Relaxed structures: I4/mmm In(110) on Pm-3m Rb3AuO(110)

12 cells of In(110) on 3 of Rb3AuO(110), with [001] along [1-11]; the film is strained by +0.2% and −4.6% in the plane and +4.9% along its normal. The learned potential PET-MAD placed the film on the substrate, for up to three pairs of terminations. DFT then relaxed up to 6 Å on each side of the interface, with the rest of the substrate held and the rest of the film rigid, and the same atoms of each slab alone.

The interface (Au18In60O18Rb54), relaxed in r2SCAN+rVV10:
150
Lattice="5.4624 7.7249 0 -10.9247 7.7249 0 0 0 48" pbc="T T F"
Rb -2.729 2.153 7.045
Rb -8.191 9.878 7.045
Rb -2.729 9.878 7.045
Rb -5.46 7.263 8.457
Rb 0.003 7.264 8.457
O -8.199 7.844 8.508
O -2.737 7.844 8.508
O 2.725 7.844 8.508
Rb -5.46 14.988 8.457
Au -0.001 3.554 8.806
Au -5.463 11.279 8.806
Au -0.001 11.279 8.806
Rb -2.731 5.566 10.222
Rb 2.731 5.566 10.222
Rb -2.731 13.291 10.222
Rb -8.19 9.386 10.725
Rb -2.727 9.386 10.725
Rb 2.735 9.386 10.725
Au 0 0 12.383
Rb -5.462 3.863 12.383
O -2.731 3.862 12.383
Rb 0 3.862 12.383
O 2.731 3.862 12.383
Au -5.462 7.725 12.383
Au 0 7.725 12.383
Rb -5.462 11.587 12.383
O -2.731 11.587 12.383
Rb -2.731 1.931 14.314
Rb -8.193 5.794 14.314
Rb -2.731 5.794 14.314
Rb 2.731 5.794 14.314
Rb -8.193 9.656 14.314
Rb -2.731 9.656 14.314
Rb 0 0 16.245
Au -5.462 3.863 16.245
Au 0 3.862 16.245
O -8.194 7.725 16.245
Rb -5.462 7.725 16.245
O -2.731 7.725 16.245
Rb 0 7.725 16.245
O 2.731 7.725 16.245
Au -5.462 11.587 16.245
Rb -2.731 1.931 18.176
Rb -8.193 5.794 18.176
Rb -2.731 5.794 18.176
Rb 2.731 5.794 18.176
Rb -8.193 9.656 18.176
Rb -2.731 9.656 18.176
Au 0 0 20.108
Rb -5.462 3.863 20.108
O -2.731 3.862 20.108
Rb 0 3.862 20.108
O 2.731 3.862 20.108
Au -5.462 7.725 20.108
Au 0 7.725 20.108
Rb -5.462 11.587 20.108
O -2.731 11.587 20.108
Rb -2.731 1.931 22.039
Rb -8.193 5.794 22.039
Rb -2.731 5.794 22.039
Rb 2.731 5.794 22.039
Rb -8.193 9.656 22.039
Rb -2.731 9.656 22.039
Rb 0 0 23.97
Au -5.462 3.863 23.97
Au 0 3.862 23.97
O -8.194 7.725 23.97
Rb -5.462 7.725 23.97
O -2.731 7.725 23.97
Rb 0 7.725 23.97
O 2.731 7.725 23.97
Au -5.462 11.587 23.97
Rb -2.644 13.121 25.296
Rb -2.793 5.476 25.491
Rb 2.918 5.798 25.966
Rb -8.239 9.546 26.018
Rb -2.814 9.535 26.052
Rb 2.656 9.456 26.163
Au 0.043 7.458 27.351
O -2.657 11.836 27.486
Rb -0.016 3.924 27.583
O -2.867 3.989 27.906
Au -5.556 8.458 27.887
Rb -5.253 11.82 28.025
O 2.666 3.933 28.165
Rb -0.369 10.939 28.308
Au -0.219 0.284 28.435
Rb -7.976 6.429 28.607
Rb -2.937 6.639 28.61
In -2.64 3.345 29.84
Rb 2.187 6.377 29.882
In -8.171 10.511 29.852
In -5.126 8.539 30.741
In -0.12 2.09 30.788
In -5.273 14.49 31.093
In -1.927 8.687 31.412
In -2.532 11.892 31.414
In -4.787 5.174 31.535
In -1.377 5.529 31.599
In 1.02 9.558 31.598
In -5.804 11.5 31.589
In -8.02 7.978 31.741
In 0.762 4.185 33.201
In 3.352 8.307 33.173
In 3.504 5.329 33.686
In 0.158 7.409 33.735
In -3.694 10.042 33.695
In 0.825 1.193 33.793
In -2.635 3.647 33.755
In -6.407 6.335 33.829
In -3.217 6.931 33.777
In -0.568 10.842 33.839
In -4.11 13.319 33.835
In -6.855 9.743 33.894
In -0.937 2.53 36.152
In -4.579 5.105 36.152
In -1.393 5.749 36.152
In 1.794 6.392 36.152
In -8.22 7.68 36.152
In -5.034 8.324 36.152
In -1.848 8.967 36.152
In 1.339 9.611 36.152
In -8.676 10.899 36.152
In -5.489 11.542 36.152
In -2.303 12.186 36.152
In -5.945 14.761 36.152
In -2.757 3.81 38.554
In 0.429 4.453 38.554
In -6.399 6.385 38.554
In -3.213 7.028 38.554
In -0.026 7.672 38.554
In 3.16 8.316 38.554
In -10.041 8.96 38.554
In -6.854 9.603 38.554
In -3.668 10.247 38.554
In -0.482 10.891 38.554
In -7.309 12.822 38.554
In -4.123 13.466 38.554
In -0.936 2.528 40.977
In -4.578 5.103 40.977
In -1.391 5.747 40.977
In 1.795 6.391 40.977
In -8.219 7.678 40.977
In -5.033 8.322 40.977
In -1.846 8.966 40.977
In 1.34 9.609 40.977
In -8.674 10.897 40.977
In -5.488 11.54 40.977
In -2.302 12.184 40.977
In -5.943 14.759 40.977

The strained slab of I4/mmm In(110) alone (In60), relaxed in r2SCAN+rVV10:
60
Lattice="5.4624 7.7249 0 -10.9247 7.7249 0 0 0 23.04" pbc="T T F"
In -0.939 2.546 6.696
In 2.247 3.19 6.696
In -4.581 5.121 6.696
In -1.395 5.765 6.696
In 1.792 6.409 6.696
In 4.978 7.053 6.696
In -8.223 7.696 6.696
In -5.036 8.34 6.696
In -1.85 8.984 6.696
In 1.337 9.628 6.696
In -5.491 11.559 6.696
In -2.305 12.203 6.696
In 0.882 1.256 9.119
In -2.76 3.831 9.119
In 0.426 4.474 9.119
In 3.613 5.118 9.119
In -6.402 6.406 9.119
In -3.215 7.049 9.119
In -0.029 7.693 9.119
In 3.158 8.337 9.119
In -6.857 9.624 9.119
In -3.67 10.268 9.119
In -0.484 10.912 9.119
In -4.125 13.487 9.119
In -0.939 2.546 11.518
In 2.247 3.19 11.518
In -4.581 5.121 11.518
In -1.394 5.765 11.518
In 1.792 6.409 11.518
In 4.979 7.052 11.518
In -8.222 7.696 11.518
In -5.036 8.34 11.518
In -1.849 8.984 11.518
In 1.337 9.627 11.518
In -5.491 11.559 11.518
In -2.305 12.202 11.518
In 0.882 1.251 13.921
In -2.759 3.826 13.921
In 0.427 4.47 13.921
In 3.614 5.114 13.921
In -6.401 6.401 13.921
In -3.214 7.045 13.921
In -0.028 7.689 13.921
In 3.158 8.332 13.921
In -6.856 9.62 13.921
In -3.67 10.264 13.921
In -0.483 10.907 13.921
In -4.125 13.482 13.921
In -0.938 2.544 16.344
In 2.249 3.188 16.344
In -4.579 5.119 16.344
In -1.393 5.763 16.344
In 1.793 6.407 16.344
In 4.98 7.051 16.344
In -8.221 7.694 16.344
In -5.034 8.338 16.344
In -1.848 8.982 16.344
In 1.338 9.626 16.344
In -5.49 11.557 16.344
In -2.303 12.2 16.344
